Relaxed structures from a DFT study of an adlayer of OH on Si-terminated C49-TiSi2(021) (axes a < c < b)

They can include metastable forms and reference structures, such as a clean host or a free molecule. Learned potentials proposed many of the starting structures, and made any amorphous part.

A slab (HOSi60Ti30), relaxed in rev-vdW-DF2 with the first 50 atoms held:
92
Lattice="11.7086 0 0 -1.6479 11.592 0 0 0 25" pbc="T T F"
Si 1.822 2.099 6
Si 10.859 4.418 6
Si 8.188 6.736 6
Si 5.517 9.055 6
Si 2.845 11.373 6
Si 8.806 2.053 6.371
Si 6.135 4.371 6.371
Si 3.464 6.689 6.371
Si 0.793 9.008 6.371
Si 9.83 11.326 6.371
Ti 7.108 0.096 7.026
Ti 4.437 2.414 7.026
Ti 1.766 4.732 7.026
Ti -0.906 7.051 7.026
Ti 8.132 9.369 7.026
Ti 11.299 2.226 7.299
Ti 8.627 4.544 7.299
Ti 5.956 6.863 7.299
Ti 3.285 9.181 7.299
Ti 0.614 11.499 7.299
Si 9.6 0.269 7.954
Si 6.929 2.587 7.954
Si 4.258 4.906 7.954
Si 1.586 7.224 7.954
Si -1.085 9.543 7.954
Si 4.876 0.222 8.325
Si 2.205 2.541 8.325
Si -0.466 4.859 8.325
Si 8.571 7.177 8.325
Si 5.9 9.496 8.325
Si 0.732 0.844 9.162
Si 9.77 3.162 9.162
Si 7.098 5.481 9.162
Si 4.427 7.799 9.162
Si 1.756 10.117 9.162
Si 7.717 0.797 9.533
Si 5.045 3.115 9.533
Si 2.374 5.434 9.533
Si -0.297 7.752 9.533
Si 8.74 10.07 9.533
Ti 3.347 1.158 10.188
Ti 0.676 3.477 10.188
Ti 9.713 5.795 10.188
Ti 7.042 8.114 10.188
Ti 4.371 10.432 10.188
Ti 10.209 0.97 10.46
Ti 7.538 3.289 10.46
Ti 4.866 5.607 10.46
Ti 2.195 7.926 10.46
Ti -0.476 10.244 10.46
Si 5.847 1.348 11.125
Si 3.167 3.666 11.127
Si 0.497 5.971 11.137
Si 9.536 8.287 11.137
Si 6.881 10.605 11.121
Si 1.135 1.319 11.508
Si 10.179 3.64 11.514
Si 7.512 5.953 11.513
Si 4.84 8.264 11.504
Si 2.131 10.552 11.488
Si 8.703 1.945 12.33
Si 6.041 4.255 12.329
Si 3.368 6.57 12.323
Si 0.677 8.876 12.331
Si 9.725 11.214 12.323
Si 4.984 11.082 12.741
Si 3.907 1.851 12.789
Si 1.245 4.138 12.811
Si 10.283 6.454 12.816
Si 7.612 8.773 12.817
Ti 11.241 2.167 13.328
Ti 8.569 4.479 13.343
Ti 5.905 6.802 13.324
Ti 3.247 9.107 13.331
Ti 0.538 11.449 13.336
Ti 3.782 4.363 13.613
Ti 1.116 6.677 13.615
Ti 10.144 8.999 13.616
Ti 7.48 11.315 13.605
Ti 6.447 2.026 13.661
Si 3.036 11.571 14.171
Si 2.106 2.445 14.372
Si -0.552 4.756 14.373
Si 8.477 7.077 14.371
Si 5.802 9.404 14.367
Si 8.905 2.136 14.646
Si 6.208 4.476 14.641
Si 3.549 6.778 14.642
Si 9.902 11.42 14.642
Si 0.864 9.092 14.65
O 5.544 0.953 15.351
H 6.189 0.465 15.901

A slab (HOSi60Ti30), relaxed in rev-vdW-DF2 with the first 50 atoms held:
92
Lattice="11.7086 0 0 -1.6479 11.592 0 0 0 25" pbc="T T F"
Si 1.822 2.099 6
Si 10.859 4.418 6
Si 8.188 6.736 6
Si 5.517 9.055 6
Si 2.845 11.373 6
Si 8.806 2.053 6.371
Si 6.135 4.371 6.371
Si 3.464 6.689 6.371
Si 0.793 9.008 6.371
Si 9.83 11.326 6.371
Ti 7.108 0.096 7.026
Ti 4.437 2.414 7.026
Ti 1.766 4.732 7.026
Ti -0.906 7.051 7.026
Ti 8.132 9.369 7.026
Ti 11.299 2.226 7.299
Ti 8.627 4.544 7.299
Ti 5.956 6.863 7.299
Ti 3.285 9.181 7.299
Ti 0.614 11.499 7.299
Si 9.6 0.269 7.954
Si 6.929 2.587 7.954
Si 4.258 4.906 7.954
Si 1.586 7.224 7.954
Si -1.085 9.543 7.954
Si 4.876 0.222 8.325
Si 2.205 2.541 8.325
Si -0.466 4.859 8.325
Si 8.571 7.177 8.325
Si 5.9 9.496 8.325
Si 0.732 0.844 9.162
Si 9.77 3.162 9.162
Si 7.098 5.481 9.162
Si 4.427 7.799 9.162
Si 1.756 10.117 9.162
Si 7.717 0.797 9.533
Si 5.045 3.115 9.533
Si 2.374 5.434 9.533
Si -0.297 7.752 9.533
Si 8.74 10.07 9.533
Ti 3.347 1.158 10.188
Ti 0.676 3.477 10.188
Ti 9.713 5.795 10.188
Ti 7.042 8.114 10.188
Ti 4.371 10.432 10.188
Ti 10.209 0.97 10.46
Ti 7.538 3.289 10.46
Ti 4.866 5.607 10.46
Ti 2.195 7.926 10.46
Ti -0.476 10.244 10.46
Si 5.845 1.335 11.139
Si 3.174 3.657 11.136
Si 0.499 5.974 11.139
Si 9.539 8.292 11.134
Si 6.866 10.611 11.134
Si 1.149 1.324 11.517
Si 10.172 3.642 11.505
Si 7.514 5.95 11.512
Si 4.833 8.276 11.512
Si 2.175 10.584 11.505
Si 8.717 1.925 12.329
Si 6.045 4.253 12.325
Si 3.36 6.584 12.325
Si 0.679 8.901 12.329
Si 9.765 11.252 12.388
Si 3.938 1.831 12.813
Si 1.259 4.156 12.813
Si 10.282 6.47 12.812
Si 7.592 8.747 12.75
Si 4.959 11.09 12.812
Ti 11.231 2.226 13.329
Ti 8.583 4.48 13.341
Ti 5.893 6.79 13.323
Ti 3.228 9.128 13.341
Ti 0.623 11.432 13.329
Ti 6.477 2.036 13.617
Ti 3.797 4.375 13.61
Ti 1.105 6.699 13.617
Ti 10.088 9.018 13.615
Ti 7.509 11.257 13.615
Si 8.455 7.06 14.342
Si 5.8 9.365 14.342
Si 4.809 0.127 14.36
Si 2.145 2.471 14.388
Si -0.55 4.779 14.36
Si 8.92 2.093 14.644
Si 6.226 4.452 14.641
Si 3.532 6.791 14.641
Si 0.816 9.126 14.644
Si 0.165 0.19 14.775
O 9.039 10.415 15.081
H 8.797 10.138 15.985

A slab (H3O3Si60Ti30), relaxed in rev-vdW-DF2 with the first 50 atoms held:
96
Lattice="11.7086 0 0 -1.6479 11.592 0 0 0 25" pbc="T T F"
Si 1.822 2.099 6
Si 10.859 4.418 6
Si 8.188 6.736 6
Si 5.517 9.055 6
Si 2.845 11.373 6
Si 8.806 2.053 6.371
Si 6.135 4.371 6.371
Si 3.464 6.689 6.371
Si 0.793 9.008 6.371
Si 9.83 11.326 6.371
Ti 7.108 0.096 7.026
Ti 4.437 2.414 7.026
Ti 1.766 4.732 7.026
Ti -0.906 7.051 7.026
Ti 8.132 9.369 7.026
Ti 11.299 2.226 7.299
Ti 8.627 4.544 7.299
Ti 5.956 6.863 7.299
Ti 3.285 9.181 7.299
Ti 0.614 11.499 7.299
Si 9.6 0.269 7.954
Si 6.929 2.587 7.954
Si 4.258 4.906 7.954
Si 1.586 7.224 7.954
Si -1.085 9.543 7.954
Si 4.876 0.222 8.325
Si 2.205 2.541 8.325
Si -0.466 4.859 8.325
Si 8.571 7.177 8.325
Si 5.9 9.496 8.325
Si 0.732 0.844 9.162
Si 9.77 3.162 9.162
Si 7.098 5.481 9.162
Si 4.427 7.799 9.162
Si 1.756 10.117 9.162
Si 7.717 0.797 9.533
Si 5.045 3.115 9.533
Si 2.374 5.434 9.533
Si -0.297 7.752 9.533
Si 8.74 10.07 9.533
Ti 3.347 1.158 10.188
Ti 0.676 3.477 10.188
Ti 9.713 5.795 10.188
Ti 7.042 8.114 10.188
Ti 4.371 10.432 10.188
Ti 10.209 0.97 10.46
Ti 7.538 3.289 10.46
Ti 4.866 5.607 10.46
Ti 2.195 7.926 10.46
Ti -0.476 10.244 10.46
Si 5.845 1.347 11.119
Si 3.174 3.658 11.108
Si 0.497 5.977 11.128
Si 9.543 8.292 11.114
Si 6.876 10.615 11.118
Si 1.123 1.301 11.492
Si 10.137 3.588 11.485
Si 7.497 5.932 11.495
Si 4.795 8.219 11.483
Si 2.119 10.541 11.482
Si 8.679 1.907 12.337
Si 6.023 4.231 12.324
Si 3.333 6.54 12.33
Si 0.662 8.858 12.329
Si 9.706 11.197 12.325
Si 3.89 1.844 12.743
Si 1.275 4.114 12.747
Si 7.642 8.752 12.738
Si 10.261 6.473 12.796
Si 4.953 11.105 12.771
Ti 11.247 2.138 13.324
Ti 8.541 4.478 13.331
Ti 5.912 6.775 13.311
Ti 3.207 9.094 13.34
Ti 0.531 11.447 13.307
Ti 3.778 4.347 13.599
Ti 10.137 8.992 13.606
Ti 6.424 2.02 13.661
Ti 1.09 6.646 13.667
Ti 7.462 11.285 13.66
Si 11.034 4.598 14.175
Si 5.699 9.226 14.179
Si 2.984 11.577 14.18
Si 2.104 2.424 14.371
Si 8.449 7.08 14.376
Si 8.886 2.146 14.648
Si 6.201 4.476 14.646
Si 0.85 9.106 14.647
Si 9.927 11.41 14.647
Si 3.558 6.755 14.652
O 5.479 0.978 15.358
O 0.192 5.57 15.359
O 6.564 10.199 15.359
H 4.9 1.563 15.887
H 0.85 5.073 15.886
H 7.226 9.705 15.884

A slab (H3O3Si60Ti30), relaxed in rev-vdW-DF2 with the first 50 atoms held:
96
Lattice="11.7086 0 0 -1.6479 11.592 0 0 0 25" pbc="T T F"
Si 1.822 2.099 6
Si 10.859 4.418 6
Si 8.188 6.736 6
Si 5.517 9.055 6
Si 2.845 11.373 6
Si 8.806 2.053 6.371
Si 6.135 4.371 6.371
Si 3.464 6.689 6.371
Si 0.793 9.008 6.371
Si 9.83 11.326 6.371
Ti 7.108 0.096 7.026
Ti 4.437 2.414 7.026
Ti 1.766 4.732 7.026
Ti -0.906 7.051 7.026
Ti 8.132 9.369 7.026
Ti 11.299 2.226 7.299
Ti 8.627 4.544 7.299
Ti 5.956 6.863 7.299
Ti 3.285 9.181 7.299
Ti 0.614 11.499 7.299
Si 9.6 0.269 7.954
Si 6.929 2.587 7.954
Si 4.258 4.906 7.954
Si 1.586 7.224 7.954
Si -1.085 9.543 7.954
Si 4.876 0.222 8.325
Si 2.205 2.541 8.325
Si -0.466 4.859 8.325
Si 8.571 7.177 8.325
Si 5.9 9.496 8.325
Si 0.732 0.844 9.162
Si 9.77 3.162 9.162
Si 7.098 5.481 9.162
Si 4.427 7.799 9.162
Si 1.756 10.117 9.162
Si 7.717 0.797 9.533
Si 5.045 3.115 9.533
Si 2.374 5.434 9.533
Si -0.297 7.752 9.533
Si 8.74 10.07 9.533
Ti 3.347 1.158 10.188
Ti 0.676 3.477 10.188
Ti 9.713 5.795 10.188
Ti 7.042 8.114 10.188
Ti 4.371 10.432 10.188
Ti 10.209 0.97 10.46
Ti 7.538 3.289 10.46
Ti 4.866 5.607 10.46
Ti 2.195 7.926 10.46
Ti -0.476 10.244 10.46
Si 5.848 1.337 11.115
Si 3.184 3.657 11.112
Si 0.495 5.989 11.119
Si 9.543 8.293 11.114
Si 6.863 10.615 11.127
Si 1.1 1.263 11.48
Si 10.13 3.59 11.483
Si 7.49 5.938 11.495
Si 4.794 8.225 11.485
Si 2.153 10.569 11.494
Si 8.674 1.903 12.328
Si 6.01 4.242 12.325
Si 3.336 6.546 12.337
Si 0.68 8.868 12.323
Si 9.698 11.177 12.33
Si 3.946 1.798 12.745
Si 1.264 4.146 12.727
Si 7.64 8.752 12.74
Si 10.259 6.474 12.793
Si 4.918 11.111 12.797
Ti 11.222 2.146 13.329
Ti 8.537 4.488 13.316
Ti 5.901 6.776 13.326
Ti 3.197 9.118 13.329
Ti 0.569 11.412 13.308
Ti 6.438 2.036 13.608
Ti 3.761 4.333 13.645
Ti 10.143 8.986 13.606
Ti 1.089 6.649 13.664
Ti 7.457 11.287 13.665
Si 1.991 2.273 14.166
Si 11.021 4.601 14.185
Si 5.692 9.237 14.173
Si 4.753 0.123 14.377
Si 8.451 7.078 14.375
Si 8.862 2.15 14.647
Si 6.223 4.451 14.646
Si 0.862 9.108 14.64
Si 3.55 6.785 14.65
Si 9.928 11.398 14.653
O 2.806 3.277 15.368
O 0.185 5.568 15.366
O 6.561 10.202 15.357
H 3.463 2.8 15.915
H 0.837 5.078 15.905
H 7.222 9.7 15.877

A slab (H3O3Si60Ti30), relaxed in rev-vdW-DF2 with the first 50 atoms held:
96
Lattice="11.7086 0 0 -1.6479 11.592 0 0 0 25" pbc="T T F"
Si 1.822 2.099 6
Si 10.859 4.418 6
Si 8.188 6.736 6
Si 5.517 9.055 6
Si 2.845 11.373 6
Si 8.806 2.053 6.371
Si 6.135 4.371 6.371
Si 3.464 6.689 6.371
Si 0.793 9.008 6.371
Si 9.83 11.326 6.371
Ti 7.108 0.096 7.026
Ti 4.437 2.414 7.026
Ti 1.766 4.732 7.026
Ti -0.906 7.051 7.026
Ti 8.132 9.369 7.026
Ti 11.299 2.226 7.299
Ti 8.627 4.544 7.299
Ti 5.956 6.863 7.299
Ti 3.285 9.181 7.299
Ti 0.614 11.499 7.299
Si 9.6 0.269 7.954
Si 6.929 2.587 7.954
Si 4.258 4.906 7.954
Si 1.586 7.224 7.954
Si -1.085 9.543 7.954
Si 4.876 0.222 8.325
Si 2.205 2.541 8.325
Si -0.466 4.859 8.325
Si 8.571 7.177 8.325
Si 5.9 9.496 8.325
Si 0.732 0.844 9.162
Si 9.77 3.162 9.162
Si 7.098 5.481 9.162
Si 4.427 7.799 9.162
Si 1.756 10.117 9.162
Si 7.717 0.797 9.533
Si 5.045 3.115 9.533
Si 2.374 5.434 9.533
Si -0.297 7.752 9.533
Si 8.74 10.07 9.533
Ti 3.347 1.158 10.188
Ti 0.676 3.477 10.188
Ti 9.713 5.795 10.188
Ti 7.042 8.114 10.188
Ti 4.371 10.432 10.188
Ti 10.209 0.97 10.46
Ti 7.538 3.289 10.46
Ti 4.866 5.607 10.46
Ti 2.195 7.926 10.46
Ti -0.476 10.244 10.46
Si 5.859 1.334 11.119
Si 3.171 3.667 11.113
Si 0.503 5.976 11.109
Si 9.536 8.295 11.127
Si 6.869 10.612 11.12
Si 1.094 1.268 11.48
Si 10.16 3.618 11.49
Si 7.466 5.905 11.485
Si 4.825 8.251 11.499
Si 2.127 10.535 11.483
Si 8.683 1.922 12.323
Si 6.01 4.224 12.336
Si 3.352 6.548 12.324
Si 0.662 8.857 12.33
Si 9.699 11.175 12.329
Si 3.926 1.836 12.727
Si 1.221 4.162 12.75
Si 10.314 6.431 12.747
Si 7.592 8.79 12.789
Si 4.962 11.071 12.788
Ti 11.215 2.172 13.305
Ti 8.578 4.454 13.323
Ti 5.871 6.793 13.333
Ti 3.238 9.085 13.32
Ti 0.541 11.414 13.33
Ti 3.756 4.333 13.645
Ti 1.106 6.66 13.601
Ti 7.467 11.309 13.614
Ti 6.429 2.018 13.662
Ti 10.13 8.966 13.665
Si 1.965 2.291 14.164
Si 8.366 6.915 14.173
Si 3.002 11.562 14.184
Si -0.569 4.739 14.372
Si 5.798 9.379 14.381
Si 8.897 2.138 14.642
Si 3.527 6.784 14.645
Si 9.891 11.427 14.648
Si 6.216 4.469 14.65
Si 0.887 9.071 14.652
O 5.49 0.965 15.366
O 2.844 3.241 15.366
O 9.228 7.885 15.358
H 4.919 1.537 15.915
H 2.278 3.827 15.909
H 9.886 7.389 15.887

A slab (H3O3Si60Ti30), relaxed in rev-vdW-DF2 with the first 50 atoms held:
96
Lattice="11.7086 0 0 -1.6479 11.592 0 0 0 25" pbc="T T F"
Si 1.822 2.099 6
Si 10.859 4.418 6
Si 8.188 6.736 6
Si 5.517 9.055 6
Si 2.845 11.373 6
Si 8.806 2.053 6.371
Si 6.135 4.371 6.371
Si 3.464 6.689 6.371
Si 0.793 9.008 6.371
Si 9.83 11.326 6.371
Ti 7.108 0.096 7.026
Ti 4.437 2.414 7.026
Ti 1.766 4.732 7.026
Ti -0.906 7.051 7.026
Ti 8.132 9.369 7.026
Ti 11.299 2.226 7.299
Ti 8.627 4.544 7.299
Ti 5.956 6.863 7.299
Ti 3.285 9.181 7.299
Ti 0.614 11.499 7.299
Si 9.6 0.269 7.954
Si 6.929 2.587 7.954
Si 4.258 4.906 7.954
Si 1.586 7.224 7.954
Si -1.085 9.543 7.954
Si 4.876 0.222 8.325
Si 2.205 2.541 8.325
Si -0.466 4.859 8.325
Si 8.571 7.177 8.325
Si 5.9 9.496 8.325
Si 0.732 0.844 9.162
Si 9.77 3.162 9.162
Si 7.098 5.481 9.162
Si 4.427 7.799 9.162
Si 1.756 10.117 9.162
Si 7.717 0.797 9.533
Si 5.045 3.115 9.533
Si 2.374 5.434 9.533
Si -0.297 7.752 9.533
Si 8.74 10.07 9.533
Ti 3.347 1.158 10.188
Ti 0.676 3.477 10.188
Ti 9.713 5.795 10.188
Ti 7.042 8.114 10.188
Ti 4.371 10.432 10.188
Ti 10.209 0.97 10.46
Ti 7.538 3.289 10.46
Ti 4.866 5.607 10.46
Ti 2.195 7.926 10.46
Ti -0.476 10.244 10.46
Si 5.857 1.346 11.11
Si 3.17 3.668 11.113
Si 0.487 5.978 11.125
Si 9.546 8.278 11.124
Si 6.878 10.612 11.119
Si 1.088 1.273 11.48
Si 10.161 3.626 11.499
Si 7.503 5.934 11.5
Si 4.801 8.212 11.483
Si 2.121 10.535 11.48
Si 8.686 1.924 12.328
Si 6.027 4.234 12.329
Si 3.344 6.528 12.331
Si 0.66 8.853 12.322
Si 9.688 11.185 12.331
Si 3.924 1.837 12.723
Si 7.646 8.747 12.743
Si 1.219 4.163 12.75
Si 10.273 6.44 12.823
Si 4.954 11.102 12.768
Ti 11.207 2.168 13.325
Ti 8.564 4.469 13.318
Ti 5.912 6.763 13.328
Ti 3.218 9.091 13.326
Ti 0.541 11.423 13.314
Ti 3.766 4.327 13.645
Ti 1.1 6.664 13.613
Ti 10.142 8.985 13.61
Ti 6.428 2.019 13.658
Ti 7.454 11.289 13.659
Si 1.968 2.293 14.164
Si 5.7 9.224 14.178
Si 2.99 11.563 14.189
Si -0.563 4.732 14.377
Si 8.46 7.067 14.377
Si 8.885 2.155 14.639
Si 6.228 4.469 14.643
Si 0.86 9.083 14.648
Si 3.528 6.775 14.652
Si 9.918 11.405 14.654
O 5.484 0.965 15.365
O 2.85 3.235 15.368
O 6.556 10.201 15.36
H 4.918 1.542 15.914
H 2.285 3.821 15.912
H 7.217 9.711 15.89

A slab (H5O5Si60Ti30), relaxed in rev-vdW-DF2 with the first 50 atoms held:
100
Lattice="11.7086 0 0 -1.6479 11.592 0 0 0 25" pbc="T T F"
Si 1.822 2.099 6
Si 10.859 4.418 6
Si 8.188 6.736 6
Si 5.517 9.055 6
Si 2.845 11.373 6
Si 8.806 2.053 6.371
Si 6.135 4.371 6.371
Si 3.464 6.689 6.371
Si 0.793 9.008 6.371
Si 9.83 11.326 6.371
Ti 7.108 0.096 7.026
Ti 4.437 2.414 7.026
Ti 1.766 4.732 7.026
Ti -0.906 7.051 7.026
Ti 8.132 9.369 7.026
Ti 11.299 2.226 7.299
Ti 8.627 4.544 7.299
Ti 5.956 6.863 7.299
Ti 3.285 9.181 7.299
Ti 0.614 11.499 7.299
Si 9.6 0.269 7.954
Si 6.929 2.587 7.954
Si 4.258 4.906 7.954
Si 1.586 7.224 7.954
Si -1.085 9.543 7.954
Si 4.876 0.222 8.325
Si 2.205 2.541 8.325
Si -0.466 4.859 8.325
Si 8.571 7.177 8.325
Si 5.9 9.496 8.325
Si 0.732 0.844 9.162
Si 9.77 3.162 9.162
Si 7.098 5.481 9.162
Si 4.427 7.799 9.162
Si 1.756 10.117 9.162
Si 7.717 0.797 9.533
Si 5.045 3.115 9.533
Si 2.374 5.434 9.533
Si -0.297 7.752 9.533
Si 8.74 10.07 9.533
Ti 3.347 1.158 10.188
Ti 0.676 3.477 10.188
Ti 9.713 5.795 10.188
Ti 7.042 8.114 10.188
Ti 4.371 10.432 10.188
Ti 10.209 0.97 10.46
Ti 7.538 3.289 10.46
Ti 4.866 5.607 10.46
Ti 2.195 7.926 10.46
Ti -0.476 10.244 10.46
Si 5.848 1.341 11.108
Si 3.177 3.659 11.108
Si 0.506 5.977 11.108
Si 9.543 8.296 11.108
Si 6.872 10.614 11.108
Si 1.089 1.252 11.475
Si 10.126 3.571 11.474
Si 7.455 5.889 11.474
Si 4.784 8.208 11.474
Si 2.112 10.526 11.475
Si 8.659 1.879 12.328
Si 5.988 4.197 12.328
Si 3.317 6.515 12.328
Si 0.645 8.834 12.328
Si 9.682 11.152 12.328
Si 3.916 1.823 12.732
Si 1.245 4.141 12.732
Si 10.282 6.46 12.732
Si 7.611 8.778 12.732
Si 4.939 11.096 12.732
Ti 11.22 2.127 13.311
Ti 8.549 4.446 13.31
Ti 5.878 6.764 13.31
Ti 3.206 9.082 13.311
Ti 0.535 11.401 13.311
Ti 6.422 2.001 13.651
Ti 3.751 4.319 13.652
Ti 1.079 6.637 13.651
Ti 10.117 8.956 13.651
Ti 7.445 11.274 13.651
Si 1.957 2.262 14.175
Si 10.995 4.581 14.175
Si 8.324 6.899 14.175
Si 5.652 9.217 14.175
Si 2.981 11.536 14.175
Si 8.884 2.136 14.649
Si 6.213 4.455 14.649
Si 3.542 6.773 14.649
Si 0.87 9.091 14.649
Si 9.907 11.409 14.649
O 5.502 0.898 15.382
O 2.831 3.217 15.381
O 0.159 5.535 15.382
O 9.196 7.853 15.383
O 6.525 10.172 15.382
H 4.939 1.486 15.924
H 2.267 3.805 15.923
H -0.404 6.122 15.924
H 8.633 8.44 15.924
H 5.961 10.76 15.923

A slab (H5O5Si60Ti30), relaxed in rev-vdW-DF2 with the first 50 atoms held:
100
Lattice="11.7086 0 0 -1.6479 11.592 0 0 0 25" pbc="T T F"
Si 1.822 2.099 6
Si 10.859 4.418 6
Si 8.188 6.736 6
Si 5.517 9.055 6
Si 2.845 11.373 6
Si 8.806 2.053 6.371
Si 6.135 4.371 6.371
Si 3.464 6.689 6.371
Si 0.793 9.008 6.371
Si 9.83 11.326 6.371
Ti 7.108 0.096 7.026
Ti 4.437 2.414 7.026
Ti 1.766 4.732 7.026
Ti -0.906 7.051 7.026
Ti 8.132 9.369 7.026
Ti 11.299 2.226 7.299
Ti 8.627 4.544 7.299
Ti 5.956 6.863 7.299
Ti 3.285 9.181 7.299
Ti 0.614 11.499 7.299
Si 9.6 0.269 7.954
Si 6.929 2.587 7.954
Si 4.258 4.906 7.954
Si 1.586 7.224 7.954
Si -1.085 9.543 7.954
Si 4.876 0.222 8.325
Si 2.205 2.541 8.325
Si -0.466 4.859 8.325
Si 8.571 7.177 8.325
Si 5.9 9.496 8.325
Si 0.732 0.844 9.162
Si 9.77 3.162 9.162
Si 7.098 5.481 9.162
Si 4.427 7.799 9.162
Si 1.756 10.117 9.162
Si 7.717 0.797 9.533
Si 5.045 3.115 9.533
Si 2.374 5.434 9.533
Si -0.297 7.752 9.533
Si 8.74 10.07 9.533
Ti 3.347 1.158 10.188
Ti 0.676 3.477 10.188
Ti 9.713 5.795 10.188
Ti 7.042 8.114 10.188
Ti 4.371 10.432 10.188
Ti 10.209 0.97 10.46
Ti 7.538 3.289 10.46
Ti 4.866 5.607 10.46
Ti 2.195 7.926 10.46
Ti -0.476 10.244 10.46
Si 5.85 1.34 11.108
Si 3.176 3.66 11.107
Si 0.508 5.975 11.105
Si 9.541 8.297 11.106
Si 6.87 10.617 11.113
Si 1.087 1.252 11.476
Si 10.129 3.569 11.472
Si 7.452 5.894 11.473
Si 4.785 8.208 11.477
Si 2.113 10.528 11.474
Si 8.658 1.881 12.328
Si 5.987 4.202 12.328
Si 3.318 6.516 12.328
Si 0.649 8.835 12.328
Si 9.68 11.15 12.33
Si 3.913 1.823 12.721
Si 1.244 4.14 12.735
Si 10.285 6.455 12.713
Si 7.62 8.779 12.735
Si 4.937 11.093 12.751
Ti 11.22 2.126 13.314
Ti 8.548 4.447 13.293
Ti 5.882 6.774 13.326
Ti 3.199 9.08 13.308
Ti 0.533 11.401 13.31
Ti 3.751 4.319 13.646
Ti 1.076 6.635 13.649
Ti 10.129 8.946 13.643
Ti 6.415 2.009 13.659
Ti 7.443 11.28 13.664
Si 1.96 2.261 14.173
Si 10.987 4.579 14.172
Si 8.336 6.885 14.167
Si 5.651 9.216 14.181
Si 2.977 11.545 14.182
Si 8.88 2.151 14.646
Si 3.533 6.772 14.65
Si 6.218 4.461 14.651
Si 0.877 9.09 14.65
Si 9.905 11.398 14.655
O 6.422 10.281 15.348
O 5.455 0.954 15.369
O 2.846 3.206 15.38
O 0.129 5.557 15.376
O 9.3 7.761 15.374
H 4.87 1.552 15.876
H 2.291 3.788 15.935
H -0.454 6.168 15.871
H 8.817 8.27 16.049
H 6.818 9.944 16.168

A slab (H5O5Si60Ti30), relaxed in rev-vdW-DF2 with the first 50 atoms held:
100
Lattice="11.7086 0 0 -1.6479 11.592 0 0 0 25" pbc="T T F"
Si 1.822 2.099 6
Si 10.859 4.418 6
Si 8.188 6.736 6
Si 5.517 9.055 6
Si 2.845 11.373 6
Si 8.806 2.053 6.371
Si 6.135 4.371 6.371
Si 3.464 6.689 6.371
Si 0.793 9.008 6.371
Si 9.83 11.326 6.371
Ti 7.108 0.096 7.026
Ti 4.437 2.414 7.026
Ti 1.766 4.732 7.026
Ti -0.906 7.051 7.026
Ti 8.132 9.369 7.026
Ti 11.299 2.226 7.299
Ti 8.627 4.544 7.299
Ti 5.956 6.863 7.299
Ti 3.285 9.181 7.299
Ti 0.614 11.499 7.299
Si 9.6 0.269 7.954
Si 6.929 2.587 7.954
Si 4.258 4.906 7.954
Si 1.586 7.224 7.954
Si -1.085 9.543 7.954
Si 4.876 0.222 8.325
Si 2.205 2.541 8.325
Si -0.466 4.859 8.325
Si 8.571 7.177 8.325
Si 5.9 9.496 8.325
Si 0.732 0.844 9.162
Si 9.77 3.162 9.162
Si 7.098 5.481 9.162
Si 4.427 7.799 9.162
Si 1.756 10.117 9.162
Si 7.717 0.797 9.533
Si 5.045 3.115 9.533
Si 2.374 5.434 9.533
Si -0.297 7.752 9.533
Si 8.74 10.07 9.533
Ti 3.347 1.158 10.188
Ti 0.676 3.477 10.188
Ti 9.713 5.795 10.188
Ti 7.042 8.114 10.188
Ti 4.371 10.432 10.188
Ti 10.209 0.97 10.46
Ti 7.538 3.289 10.46
Ti 4.866 5.607 10.46
Ti 2.195 7.926 10.46
Ti -0.476 10.244 10.46
Si 5.843 1.347 11.108
Si 3.179 3.657 11.113
Si 0.508 5.976 11.103
Si 9.541 8.297 11.108
Si 6.874 10.613 11.107
Si 1.089 1.25 11.479
Si 10.129 3.571 11.472
Si 7.452 5.894 11.474
Si 4.787 8.206 11.474
Si 2.108 10.531 11.474
Si 8.659 1.884 12.328
Si 5.985 4.201 12.327
Si 3.318 6.518 12.329
Si 0.646 8.836 12.327
Si 9.678 11.149 12.331
Si 1.243 4.141 12.725
Si 10.284 6.455 12.713
Si 7.621 8.78 12.746
Si 4.944 11.09 12.705
Si 3.918 1.816 12.77
Ti 11.22 2.127 13.314
Ti 8.546 4.447 13.293
Ti 5.881 6.775 13.327
Ti 3.201 9.088 13.294
Ti 0.526 11.399 13.326
Ti 1.079 6.638 13.644
Ti 10.126 8.944 13.647
Ti 7.434 11.287 13.645
Ti 6.426 1.999 13.658
Ti 3.746 4.325 13.662
Si 1.955 2.275 14.189
Si 10.988 4.58 14.168
Si 8.337 6.881 14.171
Si 5.642 9.224 14.168
Si 3.003 11.524 14.183
Si 6.214 4.452 14.646
Si 0.879 9.089 14.649
Si 8.887 2.155 14.65
Si 3.535 6.786 14.651
Si 9.89 11.394 14.655
O 5.543 0.881 15.367
O 2.797 3.269 15.372
O 0.135 5.551 15.373
O 9.312 7.749 15.377
O 6.356 10.315 15.375
H 6.236 0.375 15.837
H 2.224 3.853 15.907
H -0.446 6.162 15.871
H 8.843 8.228 16.082
H 6.889 9.922 16.089
